Relaxed surfaces of Mg8GeCd15S24 (P1)

Miller indices refer to the conventional cell with roughly a = 9.7 Å, b = 12.3 Å, c = 9.7 Å, alpha = 90.0°, beta = 93.8°, gamma = 90.0°. A slab's termination, or an adsorbate's site, needn't be the most stable one. Unless it was free, the lattice is the bulk crystal's, which may come from another functional.

A (010) slab (15 Cd, 1 Ge, 8 Mg and 24 S atoms), relaxed in r2SCAN with the first 16 atoms held:
48
Lattice="9.772 0 0 -0.6964 9.7428 0 0 0 24.6497" pbc="T T F"
S 0.84 2.701 11.221
S 4.896 3.476 11.236
S -0.342 8.341 11.246
Cd 8.883 0.821 11.28
Cd 3.147 1.619 11.293
Cd 3.646 5.697 11.278
Cd 7.686 6.479 11.299
S 5.391 7.557 11.259
S 3.453 0.265 13.421
S 7.515 1.037 13.417
Cd 6.265 3.255 13.372
Cd 0.536 4.038 13.366
S 8.006 5.122 13.424
S 2.278 5.904 13.416
Cd 1.033 8.127 13.378
Cd 5.058 8.929 13.375
Ge 3.168 1.507 7.013
S 5.302 7.576 7.184
S -0.224 8.276 7.155
S 1.112 2.695 7.284
S 4.758 3.264 7.273
Cd 9.408 0.773 7.682
Cd 4.02 5.555 7.705
Cd 7.599 6.902 7.706
S 3.457 0.229 9.194
S 7.402 0.983 9.199
Mg 6.248 3.153 9.202
Mg 0.55 4.067 9.213
S 7.992 4.929 9.238
Mg 1.068 8.156 9.204
Mg 5.003 8.908 9.192
S 2.107 5.948 9.284
S 0.835 2.561 15.417
S 4.764 3.454 15.416
S 5.373 7.435 15.414
S -0.471 8.324 15.42
Mg 8.903 0.78 15.462
Mg 3.106 1.63 15.469
Mg 3.667 5.652 15.459
Mg 7.644 6.497 15.462
Cd 6.718 3.204 16.999
Cd 0.444 4.494 16.997
Cd 1.484 8.074 17.001
Cd 4.984 9.362 16.999
S 3.412 0.379 17.521
S 7.636 0.994 17.516
S 7.947 5.253 17.518
S 2.403 5.864 17.515

A (010) slab (15 Cd, 1 Ge, 8 Mg and 24 S atoms), relaxed in r2SCAN with the first 16 atoms held:
48
Lattice="9.772 0 0 -0.6964 9.7428 0 0 0 24.6799" pbc="T T F"
S 3.491 0.242 11.199
S 7.515 1.021 11.239
Cd 0.498 4.08 11.248
S 7.964 5.147 11.235
S 2.284 5.904 11.24
Cd 6.267 3.239 11.276
Cd 1.041 8.128 11.283
Cd 5.091 8.887 11.28
Cd 8.879 0.818 13.381
Ge 3.092 1.556 13.398
S 0.752 2.759 13.396
S 4.871 3.414 13.413
Cd 3.645 5.662 13.38
Cd 7.699 6.482 13.388
S 5.379 7.542 13.424
S -0.316 8.346 13.434
S 3.401 0.385 7.104
S 7.63 0.99 7.142
S 7.951 5.249 7.13
S 2.402 5.868 7.139
Cd 0.448 4.489 7.644
Cd 6.719 3.203 7.654
Cd 1.486 8.08 7.657
Cd 4.967 9.367 7.652
Mg 8.901 0.777 9.192
Mg 3.106 1.622 9.165
S 0.834 2.561 9.234
S 4.762 3.448 9.236
Mg 3.667 5.648 9.192
Mg 7.642 6.5 9.18
S 5.373 7.427 9.219
S -0.467 8.323 9.244
S 7.377 0.985 15.428
S 7.962 4.985 15.427
S 2.148 5.854 15.426
S 3.481 0.058 15.549
Mg 6.274 3.181 15.471
Mg 0.46 4.055 15.478
Mg 1.059 8.054 15.501
Mg 5.046 8.882 15.503
Cd 9.329 0.73 17.013
Cd 4.097 5.617 17.018
Cd 7.6 6.886 17.045
Cd 3.057 2.025 17.06
S 0.777 2.789 17.519
S 5.018 3.406 17.529
S -0.22 8.268 17.546
S 5.338 7.648 17.565

A (11-1) slab (30 Cd, 2 Ge, 16 Mg and 48 S atoms), relaxed in r2SCAN with the first 32 atoms held:
96
Lattice="13.315 0 0 6.632 14.2729 0 0 0 24.8266" pbc="T T F"
S 2.534 4.139 11.286
S 9.211 4.072 11.329
S 9.181 11.248 11.319
Cd 13.296 4.145 11.358
Cd 6.657 4.154 11.357
Cd 3.33 6.555 11.405
S 5.892 6.587 11.441
Ge 9.901 6.57 11.398
S 12.472 6.566 11.436
Cd 6.627 11.29 11.363
Cd 13.286 11.292 11.357
S 15.836 11.271 11.356
Cd 9.952 13.673 11.408
S 12.505 13.714 11.435
Cd 16.613 13.693 11.391
S 19.167 13.715 11.435
Cd 3.325 2.944 13.385
S 5.877 2.906 13.437
S 12.524 2.901 13.441
S 12.513 10.043 13.44
S 5.848 10.051 13.447
S 9.106 0.538 13.507
S 2.452 0.554 13.508
Mg 6.658 0.583 13.453
Mg 13.315 0.584 13.457
Cd 9.972 2.93 13.474
Mg 6.635 7.735 13.487
Mg 13.284 7.719 13.458
S 15.739 7.71 13.489
Cd 9.962 10.099 13.457
Cd 16.611 10.1 13.468
S 9.073 7.733 13.623
S 5.896 6.588 7.136
S 12.596 6.582 7.131
S 12.561 13.733 7.138
S 19.213 13.732 7.136
S 2.49 4.016 7.212
S 9.13 4.008 7.224
S 15.775 11.146 7.249
S 9.121 11.194 7.213
Cd 10.241 6.145 7.628
Mg 6.863 4.49 7.666
Mg 13.539 4.475 7.67
Cd 3.553 6.163 7.707
Mg 6.851 11.629 7.674
Mg 13.507 11.627 7.679
Cd 10.213 13.325 7.693
Cd 16.874 13.282 7.693
Mg 3.296 2.969 9.236
Mg 9.948 2.951 9.243
S 12.418 3.026 9.245
Cd 6.612 7.756 9.241
S 9.177 7.802 9.188
Mg 9.928 10.128 9.225
S 2.531 0.648 9.336
Cd 6.618 0.613 9.262
S 9.187 0.629 9.31
Cd 13.278 0.609 9.257
S 5.765 3.032 9.25
Cd 13.253 7.743 9.259
S 15.825 7.781 9.336
Mg 16.581 10.113 9.284
S 5.741 10.17 9.253
S 12.4 10.162 9.252
S 12.416 6.582 15.437
S 12.433 13.687 15.403
S 2.598 4.136 15.513
Cd 6.525 4.205 15.549
S 9.112 4.217 15.509
Cd 13.336 4.196 15.545
Mg 3.255 6.518 15.518
S 5.726 6.62 15.457
S 15.852 11.349 15.541
S 9.186 11.434 15.518
Mg 10.001 13.772 15.519
S 19.066 13.77 15.478
Mg 9.944 6.53 15.602
Cd 6.613 11.35 15.551
Cd 13.286 11.293 15.563
Mg 16.577 13.697 15.566
Cd 6.805 0.997 17.072
Cd 13.623 1.041 17.075
Cd 10.236 2.641 17.129
Cd 6.937 8.105 17.107
Cd 13.55 8.095 17.118
Cd 16.922 9.715 17.144
Cd 10.217 9.78 17.114
S 2.719 0.798 17.469
S 9.148 0.501 17.597
S 5.608 3.07 17.609
S 15.883 7.547 17.602
Ge 3.225 3.112 17.74
S 12.554 3.159 17.714
S 9.258 7.591 17.672
S 12.551 10.248 17.73
S 5.924 10.26 17.718

A (-111) slab (30 Cd, 2 Ge, 16 Mg and 48 S atoms), relaxed in r2SCAN with the first 32 atoms held:
96
Lattice="13.315 0 0 6.6385 14.2973 0 0 0 24.7632" pbc="T T F"
S 9.192 6.513 11.186
Cd 9.985 4.111 11.324
Cd 6.65 6.56 11.296
Cd 13.288 6.569 11.312
S 15.846 6.6 11.28
Cd 9.968 11.33 11.343
Cd 16.618 11.34 11.348
Cd 6.635 13.72 11.307
S 9.186 13.747 11.267
Cd 13.291 13.713 11.309
S 15.843 13.76 11.284
S 5.869 4.137 11.388
S 12.538 4.136 11.383
Cd 3.318 4.18 11.381
S 5.855 11.298 11.38
S 12.519 11.288 11.384
Cd 3.327 0.624 13.383
Cd 9.981 0.628 13.409
S 5.881 0.673 13.385
S 12.534 0.672 13.386
Mg 6.66 2.994 13.405
Mg 13.319 2.991 13.404
S 5.898 7.831 13.381
Ge 9.907 7.786 13.375
S 12.479 7.816 13.397
Cd 16.651 7.783 13.391
Mg 13.291 10.144 13.407
Mg 6.642 10.176 13.407
S 15.745 10.166 13.43
S 2.452 3.016 13.469
S 9.112 3.024 13.457
S 9.079 10.294 13.477
Ge 3.227 4.082 7.035
S 12.538 4.099 7.104
S 9.039 6.631 7.15
S 5.911 11.293 7.093
S 12.559 11.261 7.105
S 5.608 4.202 7.243
S 15.79 13.801 7.201
S 9.118 13.855 7.197
S 15.899 6.363 7.339
Mg 6.842 13.407 7.623
Mg 13.515 13.362 7.636
Cd 10.194 4.535 7.663
Mg 6.758 6.239 7.659
Mg 13.554 6.163 7.655
Cd 10.22 11.726 7.673
Cd 16.875 11.662 7.687
Mg 9.922 7.71 9.138
S 5.746 0.523 9.198
Mg 3.271 0.64 9.21
Mg 9.946 0.6 9.203
S 12.424 0.568 9.21
S 2.6 3.017 9.236
Cd 6.537 2.954 9.218
Cd 13.338 2.968 9.207
S 12.416 7.666 9.17
Mg 16.656 7.671 9.235
S 5.78 7.759 9.236
Cd 13.271 10.095 9.215
Cd 6.642 10.16 9.208
S 9.115 2.901 9.251
S 15.842 10.012 9.283
S 9.203 10.06 9.277
S 5.78 4.12 15.39
S 12.439 4.113 15.39
S 15.847 6.514 15.441
S 5.748 11.275 15.395
S 12.421 11.269 15.394
Mg 3.31 4.185 15.488
Mg 9.973 4.155 15.499
Cd 6.634 6.531 15.498
S 9.209 6.487 15.516
Cd 13.274 6.524 15.509
Mg 16.596 11.318 15.466
Mg 9.955 11.376 15.513
S 15.83 13.649 15.454
Cd 6.615 13.68 15.495
S 9.186 13.7 15.473
Cd 13.259 13.685 15.502
Cd 6.913 9.764 17.048
Cd 10.273 0.932 17.093
Cd 3.615 0.998 17.103
Cd 6.938 2.61 17.054
Cd 13.593 2.605 17.06
Cd 10.26 8.125 17.117
Cd 16.917 8.106 17.077
Cd 13.579 9.759 17.055
S 9.272 3.114 17.57
S 2.6 3.175 17.575
S 9.241 10.302 17.569
S 15.911 10.288 17.551
S 12.602 0.446 17.676
S 5.933 0.457 17.678
S 5.926 7.602 17.667
S 12.587 7.602 17.679

A (10-1) slab (30 Cd, 2 Ge, 16 Mg and 48 S atoms), relaxed in r2SCAN with the first 48 atoms held:
96
Lattice="12.3668 0 0 0.0239 13.315 0 0 0 26.4596" pbc="T T F"
S 6.193 0.891 10.781
Cd 2.021 3.326 10.809
Mg 6.204 3.341 10.793
S 6.209 7.539 10.774
Cd 10.351 9.992 10.849
S 2.009 0.774 10.872
S 10.374 0.785 10.875
Cd 10.33 3.338 10.873
S 2.019 7.442 10.878
S 10.387 7.438 10.875
Cd 2.065 9.993 10.893
Mg 6.235 9.989 10.876
S 4.172 4.116 11.891
Cd 4.15 0.019 12.028
Cd 8.237 0.008 12.022
S 8.188 4.113 12.011
Cd 4.163 6.657 12.01
Cd 8.251 6.667 12.027
S 4.213 10.777 12.016
S 8.238 10.772 12.031
S 0.015 4.202 12.113
Mg 0.02 6.655 12.053
S 12.38 10.863 12.119
Mg 0.029 13.311 12.05
S 0.014 0.87 14.34
S 0.034 7.528 14.343
Mg 0.009 3.319 14.4
Cd 8.263 3.332 14.436
Ge 4.178 3.4 14.423
Mg 0.022 9.98 14.398
Cd 4.18 9.972 14.436
Cd 8.282 9.997 14.445
S 4.188 0.829 14.458
S 8.201 0.781 14.451
S 4.221 7.409 14.451
S 8.224 7.446 14.452
S 2.031 10.771 15.544
Cd 2.053 0.009 15.603
Mg 6.198 0.013 15.63
Cd 10.338 0.005 15.599
S 1.982 4.094 15.615
S 10.395 4.111 15.579
Cd 2.072 6.648 15.598
Mg 6.238 6.662 15.647
Cd 10.357 6.661 15.6
S 10.41 10.768 15.601
S 6.225 10.873 15.661
S 6.3 4.225 15.766
S 0.036 0.76 7.135
S 0.014 7.467 7.083
Ge 4.18 9.967 7.072
S 8.176 0.646 7.22
S 4.208 0.658 7.213
S 8.209 7.358 7.174
S 4.207 7.688 7.425
Mg 0.025 3.022 7.716
Mg 0.073 9.712 7.727
Cd 4.139 2.975 7.847
Cd 8.234 2.981 7.81
Cd 8.222 9.684 7.825
Cd 10.334 0.082 8.372
S 10.374 4.128 8.429
S 2.021 4.191 8.38
Cd 10.341 6.745 8.361
Cd 2.036 6.815 8.389
Mg 6.234 6.772 8.433
S 2.181 10.684 8.427
S 10.396 10.788 8.422
Cd 2.105 13.302 8.374
Mg 6.209 13.292 8.441
S 6.193 4.262 8.501
S 6.089 10.791 8.552
S 6.205 0.864 17.926
S 6.221 7.529 17.934
S 2.023 0.783 18.037
S 10.382 0.792 18.031
S 2.038 7.442 18.026
S 10.387 7.432 18.035
Mg 6.224 10.014 18.017
Cd 2.08 10.051 18.049
Mg 6.246 3.348 18.095
Cd 2.069 3.388 18.128
Cd 10.346 3.401 18.09
Cd 10.354 10.037 18.102
Cd 4.167 6.291 18.642
Cd 8.261 6.264 18.647
Cd 4.176 12.942 18.642
Cd 8.286 12.943 18.642
Mg 0.033 6.323 18.735
Mg 0.038 12.982 18.74
S 4.222 10.615 19.242
S 4.224 3.972 19.283
S 8.233 3.959 19.34
S 8.208 10.624 19.269
S 0.046 10.734 19.348
S 0.019 4.085 19.383
